Relaxed crystal structures

PdGa5 (I4/mcm), relaxed in r2SCAN+rVV10:
{"group": "I4/mcm", "cell": {"a": 6.396, "c": 9.895}, "sites": [["Pd", "4a", 0, 0, 0.25], ["Ga", "4c", 0, 0, 0], ["Ga", "16l", 0.3547, 0.8547, 0.1391]]}

PdGaO2 (R-3m), relaxed in r2SCAN+rVV10:
{"group": "R-3m", "cell": {"a": 2.916, "c": 18.193}, "sites": [["Pd", "3a", 0, 0, 0], ["Ga", "3b", 0, 0, 0.5], ["O", "6c", 0, 0, 0.1109]]}

PdGaO2 (R-3m), relaxed in PBE:
{"group": "R-3m", "cell": {"a": 2.974, "c": 18.362}, "sites": [["Pd", "3a", 0, 0, 0], ["Ga", "3b", 0, 0, 0.5], ["O", "6c", 0, 0, 0.1109]]}

LaPd2Ga3 (P6/mmm), relaxed in r2SCAN+rVV10:
{"group": "P6/mmm", "cell": {"a": 5.407, "c": 4.292}, "sites": [["La", "1a", 0, 0, 0], ["Pd", "2c", "1/3", "2/3", 0], ["Ga", "3g", 0.5, 0, 0.5]]}

Pd5ZnSe (P4/mmm), relaxed in r2SCAN+rVV10:
{"group": "P4/mmm", "cell": {"a": 3.937, "c": 6.967}, "sites": [["Pd", "1a", 0, 0, 0], ["Zn", "1c", 0.5, 0.5, 0], ["Pd", "4i", 0, 0.5, 0.2712], ["Se", "1b", 0, 0, 0.5]]}

ZnGa (R-3m), relaxed in r2SCAN+rVV10:
{"group": "R-3m", "cell": {"a": 3.024, "c": 12.006}, "sites": [["Zn", "3a", 0, 0, 0], ["Ga", "3b", 0, 0, 0.5]]}

Ga (R-3m), relaxed in r2SCAN+rVV10:
{"group": "R-3m", "cell": {"a": 3.342, "c": 5.625}, "sites": [["Ga", "3a", 0, 0, 0]]}

Pd3Zn4 (Immm), relaxed in r2SCAN+rVV10:
{"group": "Immm", "cell": {"a": 2.92, "b": 3.232, "c": 20.36}, "sites": [["Pd", "2a", 0, 0, 0], ["Pd", "4i", 0, 0, 0.1442], ["Zn", "4i", 0, 0, 0.2851], ["Zn", "4i", 0, 0, 0.428]]}

Pd4Zn3I (I4/mmm), relaxed in r2SCAN+rVV10:
{"group": "I4/mmm", "cell": {"a": 4.248, "c": 30.521}, "sites": [["Zn", "2a", 0, 0, 0], ["Zn", "2b", 0, 0, 0.5], ["Pd", "8g", 0, 0.5, 0.0491], ["Zn", "4e", 0, 0, 0.0991], ["Zn", "4e", 0, 0, 0.3998], ["Pd", "8g", 0, 0.5, 0.1464], ["I", "4e", 0, 0, 0.208]]}

V2ZnGa4 (P4/mbm), relaxed in r2SCAN+rVV10:
{"group": "P4/mbm", "cell": {"a": 8.849, "c": 2.652}, "sites": [["V", "4h", 0.1867, 0.6867, 0.5], ["Zn", "2d", 0, 0.5, 0], ["Ga", "8i", 0.0565, 0.213, 0]]}

Pd2Ga (Pnma), relaxed in r2SCAN+rVV10:
{"group": "Pnma", "cell": {"a": 5.505, "b": 4.037, "c": 7.782}, "sites": [["Pd", "4c", 0.0415, 0.25, 0.2076], ["Pd", "4c", 0.1638, 0.25, 0.5662], ["Ga", "4c", 0.705, 0.25, 0.6082]]}
